Relaxed structures: Pm-3m ScPt(110) on R-3c InF3(10-11)

7 cells of ScPt(110) on 4 of InF3(10-11), with [1-11] along [1-10-1]; the film is strained by +1.6% and −3.3% in the plane and +0.9% along its normal. The learned potential PET-MAD placed the film on the substrate, for up to three pairs of terminations. DFT then relaxed up to 6 Å on each side of the interface, with the rest of the substrate held and the rest of the film rigid, and the same atoms of each slab alone.

The interface (120 F, 40 In, 35 Pt and 35 Sc atoms), relaxed in r2SCAN+rVV10:
230
Lattice="2.5413 5.1536 0 -15.2481 10.3072 0 0 0 46.08" pbc="T T F"
F -0.532 1.123 6.747
F -8.156 6.277 6.747
F -2.67 7.557 6.855
F -10.294 12.711 6.855
In -0.287 1.907 8.492
F -2.296 2.557 8.51
In -7.912 7.061 8.492
F -9.92 7.711 8.51
In -1.857 7.299 8.585
In -9.482 12.453 8.585
F -6.081 6.103 8.925
F -13.706 11.257 8.925
F -1.092 5.455 8.977
F -8.716 10.608 8.977
F 0.6 3.488 9.464
F -7.024 8.642 9.464
F -4.277 3.915 9.565
F -11.901 9.068 9.565
F -3.408 6.651 9.939
F -11.032 11.805 9.939
F -0.849 0.954 10.255
F -8.473 6.107 10.255
In -5.04 5.489 10.602
In -12.665 10.643 10.602
In -0.021 5.088 10.716
In -7.646 10.242 10.716
F -1.648 3.922 11.117
F -9.272 9.075 11.117
F -4.085 9.357 11.177
F -11.709 14.51 11.177
F -0.748 6.838 11.641
F -8.372 11.992 11.641
F -5.861 7.005 11.72
F -13.485 12.159 11.72
F -4.106 4.614 12.277
F -11.73 9.767 12.277
F 0.858 4.46 12.459
F -6.766 9.613 12.459
In -2.579 3.308 12.829
In -10.203 8.462 12.829
In -5.04 8.528 12.838
In -12.664 13.682 12.838
F -0.868 2.171 13.215
F -8.492 7.324 13.215
F -3.409 7.324 13.215
F -11.033 12.478 13.215
F -6.819 4.946 13.884
F -1.736 4.946 13.884
F -14.443 10.1 13.884
F -9.36 10.1 13.884
F -3.409 2.568 14.553
F -11.033 7.721 14.553
F -5.951 7.721 14.553
F -13.575 12.875 14.553
In 0 1.394 14.939
In -7.624 6.548 14.939
In -2.541 6.548 14.939
In -10.165 11.701 14.939
F -4.215 5.374 15.325
F 0.868 5.374 15.325
F -11.839 10.527 15.325
F -6.756 10.528 15.325
F -0.805 2.996 15.994
F -8.43 8.149 15.994
F -3.347 8.149 15.994
F -10.971 13.303 15.994
F -6.756 5.771 16.663
F -1.673 5.771 16.663
F -14.38 10.925 16.663
F -9.297 10.925 16.663
In -5.083 4.597 17.049
In 0 4.597 17.049
In -12.707 9.751 17.049
In -7.624 9.751 17.049
F -3.409 3.424 17.435
F 1.673 3.424 17.435
F -11.033 8.577 17.435
F -5.951 8.577 17.435
F -4.277 6.199 18.104
F 0.806 6.199 18.104
F -11.901 11.353 18.104
F -6.819 11.353 18.104
F -0.868 3.821 18.772
F -8.492 8.975 18.772
F -3.409 8.975 18.772
F -11.033 14.128 18.772
In -2.541 2.647 19.158
In -10.165 7.801 19.158
In -5.083 7.801 19.158
In -12.707 12.954 19.158
F -6.756 6.627 19.545
F -1.673 6.627 19.545
F -14.38 11.781 19.545
F -9.298 11.781 19.545
F -3.347 4.249 20.213
F 1.736 4.249 20.213
F -10.971 9.402 20.213
F -5.888 9.402 20.213
F -1.673 1.871 20.882
F -9.297 7.024 20.882
F -4.215 7.024 20.882
F -11.839 12.178 20.882
In 0 0.697 21.268
In -7.624 5.851 21.268
In -2.541 5.851 21.268
In -10.165 11.004 21.268
F -5.951 4.677 21.654
F -0.868 4.677 21.654
F -13.575 9.831 21.654
F -8.492 9.831 21.654
F 0.806 2.299 22.323
F -6.819 7.452 22.323
F -1.736 7.452 22.323
F -9.36 12.606 22.323
F -3.401 5.034 22.969
F 1.638 5.112 22.986
F -5.937 10.231 22.996
F -11.036 10.265 23.008
In -5.113 3.928 23.365
In -0.016 3.891 23.358
In -7.594 9.042 23.386
In -12.671 9.054 23.375
F -9.288 7.886 23.726
F -1.652 2.659 23.777
F -4.159 7.833 23.82
F -11.772 13.04 23.861
F -0.925 5.436 24.434
F -5.816 5.533 24.48
F -8.366 10.626 24.506
F -13.45 10.579 24.572
F 1.026 3.196 24.98
F -4.278 3.194 25.11
F -11.813 8.23 25.1
F -6.717 8.183 25.054
In -2.71 1.93 25.403
In -10.098 7.107 25.466
In -12.674 12.231 25.529
In -4.995 7.092 25.587
F -3.385 5.785 25.963
F -8.457 5.995 26.021
F -10.95 11.153 26.02
F 1.152 5.759 26.271
F -9.409 8.781 26.432
F -1.583 3.334 26.492
F -4.436 8.875 26.475
F -14.184 12.078 27.063
F -12.046 13.515 27.108
F -5.985 6.489 27.379
F -1.182 6.973 27.353
F -8.172 11.608 27.436
In -2.429 4.938 27.702
In -10.081 10.256 27.744
In -5.259 10.27 27.822
F -7.083 8.991 27.86
F -4.718 4.401 28.115
In -0.793 1.409 28.154
F -3.694 7.051 28.206
F -12.422 10.982 28.171
F -11.831 8.485 28.37
F 0.474 3.647 28.567
Sc -12.999 12.945 28.75
Sc -2.05 7.846 29.262
Sc -5.225 6.155 29.382
Sc -8.246 12.222 29.524
Sc -7.171 8.89 29.812
Sc -12.456 9.811 29.857
Sc -0.085 4.825 30.117
Pt -2.089 2.429 30.235
Pt -8.169 6.359 30.191
Pt -15.012 10.335 30.22
Pt -2.747 5.347 30.339
Pt -4.436 8.848 30.281
Pt -9.601 9.743 30.285
Pt -10.976 12.309 30.417
Sc -3.628 7.14 32.24
Sc -0.712 1.313 32.301
Pt -4.928 4.617 32.298
Pt -6.325 7.494 32.291
Sc -9.04 7.914 32.301
Pt -11.674 8.357 32.276
Pt -7.757 10.55 32.349
Sc -12.034 13.775 32.263
Pt -0.994 6.609 32.438
Sc -5.084 10.107 32.392
Pt -13.241 11.168 32.424
Pt 0.507 3.874 32.537
Sc -2.293 4.05 32.453
Sc -10.509 10.864 32.473
Pt -1.49 2.707 34.667
Sc -4.213 3.075 34.667
Sc -0.219 5.284 34.667
Pt -2.942 5.652 34.667
Sc -5.665 6.02 34.667
Pt -8.388 6.389 34.667
Pt -4.394 8.597 34.667
Sc -7.117 8.965 34.667
Pt -9.84 9.333 34.667
Sc -12.563 9.701 34.667
Sc -8.569 11.91 34.667
Pt -11.292 12.278 34.667
Sc -14.015 12.646 34.667
Pt -12.744 15.223 34.667
Sc -0.77 1.232 36.968
Pt 0.499 3.807 37.013
Sc -2.222 4.177 36.968
Pt -4.947 4.543 37.013
Pt -0.953 6.752 37.013
Sc -3.674 7.122 36.968
Pt -6.399 7.488 37.013
Sc -9.12 7.858 36.968
Pt -11.845 8.225 37.013
Sc -5.127 10.067 36.968
Pt -7.851 10.433 37.013
Sc -10.572 10.803 36.968
Pt -13.297 11.17 37.013
Sc -12.024 13.748 36.968
Pt -1.5 2.706 39.071
Pt -2.952 5.651 39.071
Pt -8.398 6.387 39.071
Pt -4.404 8.595 39.071
Pt -9.85 9.332 39.071
Pt -11.303 12.277 39.071
Pt -12.755 15.222 39.071
Sc -4.221 3.072 39.354
Sc -0.227 5.281 39.354
Sc -5.673 6.017 39.354
Sc -7.125 8.962 39.354
Sc -12.571 9.699 39.354
Sc -8.577 11.907 39.354
Sc -14.023 12.643 39.354

The strained slab of Pm-3m ScPt(110) alone (35 Pt and 35 Sc atoms), relaxed in r2SCAN+rVV10:
70
Lattice="2.5413 5.1536 0 -15.2481 10.3072 0 0 0 22.4" pbc="T T F"
Sc -4.197 3.07 6.511
Sc -0.204 5.279 6.511
Sc -5.649 6.015 6.511
Sc -7.102 8.96 6.511
Sc -12.547 9.696 6.511
Sc -8.554 11.905 6.511
Sc -14 12.641 6.511
Pt -1.474 2.702 6.79
Pt -2.927 5.647 6.79
Pt -8.372 6.383 6.79
Pt -4.379 8.592 6.79
Pt -9.825 9.328 6.79
Pt -11.277 12.273 6.79
Pt -12.729 15.218 6.79
Sc -0.748 1.229 8.898
Pt 0.523 3.806 8.871
Sc -2.2 4.174 8.898
Pt -4.923 4.543 8.871
Pt -0.929 6.751 8.871
Sc -3.653 7.119 8.898
Pt -6.375 7.488 8.871
Sc -9.098 7.856 8.898
Pt -11.821 8.224 8.871
Sc -5.105 10.064 8.898
Pt -7.827 10.432 8.871
Sc -10.55 10.8 8.898
Pt -13.273 11.169 8.871
Sc -12.003 13.745 8.898
Pt -1.476 2.701 11.201
Sc -4.199 3.069 11.201
Sc -0.205 5.278 11.201
Pt -2.928 5.646 11.201
Sc -5.651 6.014 11.201
Pt -8.374 6.382 11.201
Pt -4.38 8.591 11.201
Sc -7.103 8.959 11.201
Pt -9.826 9.327 11.201
Sc -12.549 9.695 11.201
Sc -8.555 11.904 11.201
Pt -11.278 12.272 11.201
Sc -14.001 12.64 11.201
Pt -12.73 15.217 11.201
Sc -0.756 1.226 13.503
Pt 0.513 3.801 13.548
Sc -2.208 4.171 13.503
Pt -4.933 4.537 13.548
Pt -0.939 6.746 13.548
Sc -3.66 7.116 13.503
Pt -6.385 7.482 13.548
Sc -9.106 7.852 13.503
Pt -11.831 8.219 13.548
Sc -5.112 10.061 13.503
Pt -7.837 10.427 13.548
Sc -10.558 10.797 13.503
Pt -13.283 11.163 13.548
Sc -12.011 13.742 13.503
Pt -1.486 2.7 15.605
Pt -2.938 5.644 15.605
Pt -8.384 6.381 15.605
Pt -4.391 8.589 15.605
Pt -9.836 9.326 15.605
Pt -11.289 12.27 15.605
Pt -12.741 15.215 15.605
Sc -4.207 3.066 15.888
Sc -0.213 5.275 15.888
Sc -5.659 6.011 15.888
Sc -7.111 8.956 15.888
Sc -12.557 9.692 15.888
Sc -8.563 11.901 15.888
Sc -14.009 12.637 15.888

The interface (120 F, 40 In, 35 Pt and 35 Sc atoms), relaxed in r2SCAN+rVV10:
230
Lattice="2.5413 5.1536 0 -15.2481 10.3072 0 0 0 48" pbc="T T F"
F -0.075 2.185 7.009
F -7.699 7.338 7.009
In 0.059 2.545 8.892
In -7.565 7.699 8.892
F -0.718 4.519 9.016
F -8.342 9.673 9.016
F -6.294 6.081 9.408
F -13.918 11.234 9.408
F -1.385 1.482 9.935
F -9.009 6.636 9.935
F -3.41 5.66 10.068
F -11.034 10.813 10.068
F 1.21 3.564 10.268
F -6.414 8.717 10.268
In -0.02 5.215 10.868
In -7.644 10.369 10.868
In -5.105 5.39 10.967
In -12.729 10.543 10.967
F -4.026 9.171 11.402
F -11.65 14.324 11.402
F -1.505 3.93 11.469
F -9.129 9.084 11.469
F -0.746 6.851 11.92
F -8.37 12.004 11.92
F -5.855 6.877 12.164
F -13.479 12.03 12.164
F -4.183 4.448 12.603
F 1.029 4.72 12.624
F -11.807 9.602 12.603
F -6.595 9.874 12.624
In -2.557 3.289 13.116
In -10.181 8.443 13.116
In -5.073 8.544 13.125
In -12.697 13.698 13.125
F -0.85 2.186 13.515
F -8.474 7.34 13.515
F -3.407 7.343 13.506
F -11.031 12.497 13.506
F -1.781 4.947 14.136
F -9.405 10.1 14.136
F -6.785 4.954 14.183
F -14.409 10.107 14.183
F -3.409 2.568 14.842
F -11.033 7.721 14.842
F -5.951 7.721 14.842
F -13.575 12.875 14.842
In 0 1.394 15.228
In -7.624 6.548 15.228
In -2.541 6.548 15.228
In -10.165 11.701 15.228
F -4.215 5.374 15.614
F 0.868 5.374 15.614
F -11.839 10.527 15.614
F -6.756 10.528 15.614
F -0.805 2.996 16.283
F -8.43 8.149 16.283
F -3.347 8.149 16.283
F -10.971 13.303 16.283
F -6.756 5.771 16.951
F -1.673 5.771 16.951
F -14.38 10.925 16.951
F -9.297 10.925 16.951
In -5.083 4.597 17.337
In 0 4.597 17.337
In -12.707 9.751 17.337
In -7.624 9.751 17.337
F -3.409 3.424 17.724
F 1.673 3.424 17.724
F -11.033 8.577 17.724
F -5.951 8.577 17.724
F -4.277 6.199 18.392
F 0.806 6.199 18.392
F -11.901 11.353 18.392
F -6.819 11.353 18.392
F -0.868 3.821 19.061
F -8.492 8.975 19.061
F -3.409 8.975 19.061
F -11.033 14.128 19.061
In -2.541 2.647 19.447
In -10.165 7.801 19.447
In -5.083 7.801 19.447
In -12.707 12.954 19.447
F -6.756 6.627 19.834
F -1.673 6.627 19.834
F -14.38 11.781 19.834
F -9.298 11.781 19.834
F -3.347 4.249 20.502
F 1.736 4.249 20.502
F -10.971 9.402 20.502
F -5.888 9.402 20.502
F -1.673 1.871 21.171
F -9.297 7.024 21.171
F -4.215 7.024 21.171
F -11.839 12.178 21.171
In 0 0.697 21.557
In -7.624 5.851 21.557
In -2.541 5.851 21.557
In -10.165 11.004 21.557
F -5.951 4.677 21.943
F -0.868 4.677 21.943
F -13.575 9.831 21.943
F -8.492 9.831 21.943
F 0.806 2.299 22.612
F -6.819 7.452 22.612
F -1.736 7.452 22.612
F -9.36 12.606 22.612
F -3.409 5.074 23.281
F 1.673 5.074 23.281
F -11.033 10.228 23.281
F -5.951 10.228 23.281
In -5.083 3.9 23.667
In 0 3.9 23.667
In -12.707 9.054 23.667
In -7.624 9.054 23.667
F -1.673 2.727 24.053
F -9.298 7.88 24.053
F -4.215 7.88 24.053
F -11.839 13.034 24.053
F -5.949 5.425 24.801
F -0.86 5.442 24.766
F -13.502 10.647 24.77
F -8.324 10.624 24.876
F -4.164 3.145 25.408
F 0.759 3.137 25.436
F -6.819 8.227 25.425
F -11.763 8.314 25.376
In -2.543 1.885 25.729
In -5.123 7.075 25.721
In -12.775 12.346 25.738
In -10.088 7.144 25.831
F -10.997 11.312 26.061
F -3.43 5.921 26.185
F -0.969 0.71 26.444
F -8.532 5.959 26.62
F -4.268 8.656 26.76
F -1.69 3.355 26.942
F -9.364 8.786 26.914
F -12.071 13.906 26.949
F -0.943 6.152 27.511
F -13.502 11.569 27.499
F -5.776 6.358 27.628
F -8.608 11.691 27.647
In -2.679 4.941 27.815
In -10.311 10.451 27.756
In -7.291 5.022 28.024
F -11.872 9.161 28.076
In -15.111 10.418 28.09
F -4.116 3.591 28.313
F -0.496 1.783 29.325
F -11.01 11.877 29.286
F 1.548 4.259 29.54
F -3.075 6.206 29.46
F -4.05 8.83 29.491
F -6.074 10.525 29.54
In -0.743 7.118 29.611
F -9.63 9.714 29.58
F -1.717 4.137 29.74
In -11.423 7.862 29.715
F -13.836 9.974 29.677
F -8.267 7.771 30.209
Sc -0.752 2.731 31.165
Sc -12.475 14.862 31.305
Sc -2.653 5.359 31.414
Sc -8.083 6.153 31.4
Sc -3.878 8.437 31.434
Sc -11.103 11.765 31.407
Sc -9.197 9.104 31.501
Pt 0.21 5.402 31.945
Pt -3.787 2.874 32.011
Pt -5.31 5.907 31.968
Pt -12.195 9.27 31.985
Pt -8.305 11.675 31.977
Pt -13.618 12.328 32.028
Pt -6.47 8.738 32.095
Pt -1.776 4.012 33.861
Pt -8.716 7.632 33.929
Pt -0.345 1.113 34.011
Sc 0.946 3.676 33.954
Sc -4.517 4.381 34.028
Pt -3.197 6.898 33.992
Sc -7.416 10.218 34.043
Pt -10.183 10.553 33.972
Sc -12.934 10.855 34.044
Pt -11.612 13.388 33.993
Sc -0.498 6.582 34.08
Sc -5.945 7.271 34.091
Sc -11.419 7.98 34.066
Pt -4.678 9.895 34.061
Sc -1.056 2.496 36.331
Pt -3.779 2.864 36.331
Pt 0.215 5.073 36.331
Sc -2.508 5.441 36.331
Pt -5.231 5.809 36.331
Sc -7.954 6.177 36.331
Sc -3.96 8.386 36.331
Pt -6.683 8.754 36.331
Sc -9.406 9.122 36.331
Pt -12.129 9.49 36.331
Pt -8.135 11.699 36.331
Sc -10.858 12.067 36.331
Pt -13.581 12.435 36.331
Sc -12.31 15.012 36.331
Sc 0.935 3.598 38.633
Sc -4.511 4.334 38.633
Sc -0.517 6.543 38.633
Sc -5.963 7.279 38.633
Sc -11.409 8.015 38.633
Sc -7.415 10.224 38.633
Sc -12.861 10.96 38.633
Pt -0.338 1.019 38.678
Pt -1.79 3.964 38.678
Pt -3.242 6.909 38.678
Pt -8.688 7.645 38.678
Pt -4.695 9.854 38.678
Pt -10.14 10.59 38.678
Pt -11.593 13.535 38.678
Pt -3.789 2.863 40.736
Pt 0.205 5.071 40.736
Pt -5.241 5.808 40.736
Pt -6.694 8.752 40.736
Pt -12.139 9.489 40.736
Pt -8.146 11.697 40.736
Pt -13.591 12.434 40.736
Sc -1.064 2.493 41.019
Sc -2.516 5.438 41.019
Sc -7.962 6.174 41.019
Sc -3.968 8.383 41.019
Sc -9.414 9.119 41.019
Sc -10.866 12.064 41.019
Sc -12.318 15.009 41.019

The interface (120 F, 40 In, 35 Pt and 35 Sc atoms), relaxed in r2SCAN+rVV10:
230
Lattice="2.5413 5.1536 0 -15.2481 10.3072 0 0 0 48" pbc="T T F"
F -0.454 1.98 7.011
F -8.078 7.134 7.011
In -0.396 1.848 8.925
In -8.02 7.002 8.925
F -6.252 5.876 9.092
F 0.067 6.499 9.146
F -13.876 11.03 9.092
F -7.557 11.652 9.146
F 0.421 3.648 9.585
F -7.203 8.802 9.585
F -3.452 5.513 9.813
F -11.076 10.667 9.813
In -5.138 5.284 10.742
In -12.762 10.437 10.742
F -0.643 1.015 10.817
In -0.031 5.286 10.833
F -8.268 6.169 10.817
In -7.655 10.44 10.833
F -1.629 4.034 11.246
F -4.064 9.067 11.203
F -9.254 9.187 11.246
F -11.688 14.221 11.203
F -5.778 6.915 11.818
F -13.402 12.069 11.818
F -0.808 6.883 11.886
F -8.432 12.037 11.886
F 0.83 4.37 12.504
F -4.228 4.47 12.457
F -6.794 9.524 12.504
F -11.852 9.623 12.457
In -2.565 3.339 12.969
In -10.19 8.493 12.969
In -5.062 8.494 12.969
In -12.686 13.648 12.969
F -0.908 2.164 13.388
F -8.532 7.318 13.388
F -3.408 7.316 13.366
F -11.032 12.469 13.366
F -6.845 4.986 13.958
F -1.768 4.957 13.987
F -14.469 10.139 13.958
F -9.392 10.111 13.987
F -3.409 2.568 14.697
F -11.033 7.721 14.697
F -5.951 7.721 14.697
F -13.575 12.875 14.697
In 0 1.394 15.083
In -7.624 6.548 15.083
In -2.541 6.548 15.083
In -10.165 11.701 15.083
F -4.215 5.374 15.469
F 0.868 5.374 15.469
F -11.839 10.527 15.469
F -6.756 10.528 15.469
F -0.805 2.996 16.138
F -8.43 8.149 16.138
F -3.347 8.149 16.138
F -10.971 13.303 16.138
F -6.756 5.771 16.807
F -1.673 5.771 16.807
F -14.38 10.925 16.807
F -9.297 10.925 16.807
In -5.083 4.597 17.193
In 0 4.597 17.193
In -12.707 9.751 17.193
In -7.624 9.751 17.193
F -3.409 3.424 17.579
F 1.673 3.424 17.579
F -11.033 8.577 17.579
F -5.951 8.577 17.579
F -4.277 6.199 18.248
F 0.806 6.199 18.248
F -11.901 11.353 18.248
F -6.819 11.353 18.248
F -0.868 3.821 18.917
F -8.492 8.975 18.917
F -3.409 8.975 18.917
F -11.033 14.128 18.917
In -2.541 2.647 19.303
In -10.165 7.801 19.303
In -5.083 7.801 19.303
In -12.707 12.954 19.303
F -6.756 6.627 19.689
F -1.673 6.627 19.689
F -14.38 11.781 19.689
F -9.298 11.781 19.689
F -3.347 4.249 20.358
F 1.736 4.249 20.358
F -10.971 9.402 20.358
F -5.888 9.402 20.358
F -1.673 1.871 21.026
F -9.297 7.024 21.026
F -4.215 7.024 21.026
F -11.839 12.178 21.026
In 0 0.697 21.413
In -7.624 5.851 21.413
In -2.541 5.851 21.413
In -10.165 11.004 21.413
F -5.951 4.677 21.799
F -0.868 4.677 21.799
F -13.575 9.831 21.799
F -8.492 9.831 21.799
F 0.806 2.299 22.467
F -6.819 7.452 22.467
F -1.736 7.452 22.467
F -9.36 12.606 22.467
F -3.409 5.074 23.136
F 1.673 5.074 23.136
F -11.033 10.228 23.136
F -5.951 10.228 23.136
In -5.083 3.9 23.522
In 0 3.9 23.522
In -12.707 9.054 23.522
In -7.624 9.054 23.522
F -1.673 2.727 23.909
F -9.298 7.88 23.909
F -4.215 7.88 23.909
F -11.839 13.034 23.909
F -13.58 10.621 24.603
F -5.819 5.49 24.676
F -0.715 5.482 24.669
F -8.471 10.562 24.68
F -4.193 3.072 25.228
F 0.787 3.063 25.251
F -11.843 8.235 25.263
F -6.778 8.241 25.252
In -10.164 7.06 25.581
In -12.749 12.26 25.571
In -2.484 1.955 25.668
In -5.034 7.155 25.676
F -11.114 10.969 25.685
F -3.374 5.966 26.029
F -8.516 5.954 26.193
F -0.908 0.784 26.439
F -12.026 13.976 26.506
F -1.697 3.624 26.59
F -4.464 8.852 26.776
F -9.46 8.565 26.858
F -8.415 11.361 27.386
F -0.844 6.45 27.495
F -5.926 6.509 27.494
In -10.308 10.34 27.458
F -13.535 11.744 27.454
In -2.49 5.151 27.74
In -7.555 5.356 27.906
In -14.882 10.269 27.88
F -4.18 4.012 28.049
F -12.128 9.495 28.016
F -10.747 12.274 27.969
F -3.251 6.913 28.578
F -1.282 4.046 29.172
F -0.766 0.892 29.348
F -8.59 6.646 29.286
In -9.171 12.892 29.274
F -9.731 9.86 29.431
F -5.194 9.172 29.463
F -12.111 14.119 29.506
In -1.649 7.806 29.674
F -11.578 11.484 30.188
F -3.155 5.095 30.254
Sc -1.64 3.93 31.159
Sc -0.743 0.601 31.349
Sc -8.975 7.16 31.254
Sc -11.961 13.112 31.335
Sc -10.459 10.234 31.372
Sc -5.199 9.274 31.469
Sc -3.742 6.353 31.696
Pt -0.654 6.577 31.851
Pt -9.062 12.907 31.877
Pt 0.682 3.016 31.978
Pt -5.188 3.702 31.975
Pt -6.384 6.721 31.986
Pt -7.819 9.77 31.972
Pt -13.39 10.476 32.034
Pt -11.219 11.686 33.774
Sc -0.141 4.715 33.911
Pt -2.918 5.011 33.938
Pt -1.453 2.231 34.008
Pt -8.405 5.701 34.02
Sc -1.651 7.576 34.047
Sc -7.154 8.265 34.002
Pt -9.836 8.71 34.01
Sc -12.536 9.056 34.019
Sc -8.562 11.276 33.988
Pt -12.72 14.454 34.045
Sc -5.707 5.304 34.066
Pt -4.42 7.885 34.104
Sc -14.02 11.925 34.08
Pt 0.458 3.122 36.319
Sc -2.265 3.49 36.319
Pt -4.988 3.858 36.319
Sc 1.729 5.699 36.319
Pt -0.994 6.067 36.319
Sc -3.717 6.435 36.319
Pt -6.44 6.803 36.319
Sc -9.163 7.171 36.319
Sc -5.169 9.38 36.319
Pt -7.892 9.748 36.319
Sc -10.615 10.116 36.319
Pt -13.338 10.484 36.319
Pt -9.344 12.693 36.319
Sc -12.067 13.061 36.319
Sc -0.274 4.592 38.621
Sc -5.72 5.328 38.621
Sc -1.726 7.537 38.621
Sc -7.172 8.273 38.621
Sc -12.618 9.009 38.621
Sc -8.624 11.218 38.621
Sc -14.07 11.954 38.621
Pt -1.547 2.013 38.666
Pt -2.999 4.958 38.666
Pt -4.451 7.903 38.666
Pt -9.897 8.639 38.666
Pt -5.904 10.848 38.666
Pt -11.349 11.584 38.666
Pt -12.802 14.529 38.666
Pt 0.448 3.12 40.724
Pt -4.998 3.857 40.724
Pt -1.005 6.065 40.724
Pt -6.45 6.802 40.724
Pt -7.902 9.746 40.724
Pt -13.348 10.483 40.724
Pt -9.355 12.691 40.724
Sc -2.273 3.487 41.007
Sc 1.721 5.696 41.007
Sc -3.725 6.432 41.007
Sc -9.171 7.168 41.007
Sc -5.177 9.377 41.007
Sc -10.623 10.113 41.007
Sc -12.075 13.058 41.007
